Relaxed point defects in ZnMnTeO6 (P312)

Each is one defect in a periodic cell, named by the atoms that it adds and removes. Nearby atoms may have rearranged, and its site needn't be the most stable one. Unless it was free, the lattice is the bulk crystal's, which may come from another functional.

One O vacancy (Mn12O71Te12Zn12), relaxed in r2SCAN:
107
Lattice="-9.9483 0 0 4.9742 0 8.9875 -7.4612 12.9232 -13.4813" pbc="T T T"
O -15.621 12.905 -12.284
Mn -14.92 11.474 -11.25
Mn -9.947 11.511 -11.258
O -14.049 10.16 -10.214
O -9.085 10.178 -10.219
O -11.527 11.417 -10.218
O -6.553 11.388 -10.215
O -14.176 12.883 -10.207
Zn -4.989 8.612 -8.977
Zn -12.43 12.916 -8.998
Zn -7.462 12.884 -8.993
O -13.157 8.583 -7.803
O -8.174 8.592 -7.8
O -10.826 10.156 -7.797
O -5.85 10.167 -7.797
O -13.348 11.389 -7.783
O -8.378 11.397 -7.794
O -10.69 12.902 -7.795
O -5.697 12.895 -7.788
Mn -12.452 7.143 -6.777
Mn -7.409 7.16 -6.769
Te -12.443 10.03 -6.753
Te -7.472 10.04 -6.76
Mn -9.963 11.48 -6.755
Mn -4.981 11.479 -6.748
O -4.099 6.985 -5.803
O -6.596 5.847 -5.73
O -11.547 5.851 -5.72
O -9.024 7.091 -5.722
O -11.744 8.575 -5.711
O -6.736 8.591 -5.723
O -4.118 10.143 -5.714
O -9.091 10.159 -5.718
O -11.54 11.387 -5.717
O -6.569 11.393 -5.718
O -9.254 12.903 -5.721
O -4.276 12.904 -5.704
Zn -4.972 8.567 -4.573
Zn -7.488 4.352 -4.517
Zn -9.962 8.596 -4.529
Zn -7.462 12.919 -4.513
O -10.682 4.284 -3.275
O -5.732 4.287 -3.324
O -8.365 5.849 -3.279
O -3.373 5.861 -3.305
O -10.877 7.078 -3.283
O -5.917 7.107 -3.338
O -8.19 8.604 -3.306
O -3.221 8.589 -3.308
O -10.82 10.156 -3.305
O -5.839 10.183 -3.307
O -8.368 11.401 -3.31
O -3.387 11.414 -3.309
Mn -5.015 2.864 -2.293
Te -5.015 5.763 -2.312
Mn -7.492 7.194 -2.265
Mn -2.516 7.182 -2.256
Te -7.454 10.06 -2.27
Te -2.496 10.051 -2.273
Mn -9.98 2.874 -2.226
Te -9.976 5.744 -2.231
O -4.347 4.295 -1.258
O -9.102 1.545 -1.196
O -4.145 1.547 -1.226
O -6.581 2.783 -1.227
O -1.63 2.797 -1.195
O -1.66 5.838 -1.199
O -6.611 5.867 -1.247
O -9.066 7.102 -1.213
O -4.104 7.084 -1.237
O -6.752 8.597 -1.234
O -1.797 8.594 -1.226
O -9.302 4.293 -1.145
Zn -2.713 4.317 -0.154
Zn -9.946 0.01 -0.002
Zn -7.407 4.319 -0.013
Zn -4.971 8.613 -0.006
O -8.245 5.82 1.148
O -3.175 0.015 1.185
O -5.811 1.545 1.189
O -0.816 1.624 1.206
O -8.337 2.799 1.246
O -3.358 2.825 1.179
O -5.657 4.288 1.192
O -3.329 5.825 1.179
O -5.861 7.094 1.185
O -0.909 7.098 1.174
Te 0.002 5.582 2.132
Te -7.418 1.42 2.24
Te -2.442 1.474 2.214
Mn -4.946 2.882 2.235
Te -4.956 5.76 2.23
Mn 0.093 2.878 2.359
O -1.562 2.872 3.243
O -1.747 0.01 3.26
O 0.925 1.495 3.321
O -4.056 1.575 3.264
O -6.507 2.76 3.283
O -4.256 4.295 3.279
O 0.809 4.255 3.392
Zn -7.421 4.319 4.481
O -0.909 1.548 5.669
O -5.861 1.554 5.714
O -3.432 2.798 5.72
O 1.563 2.78 5.7
Te -2.521 1.433 6.729
Te 2.459 1.431 6.739
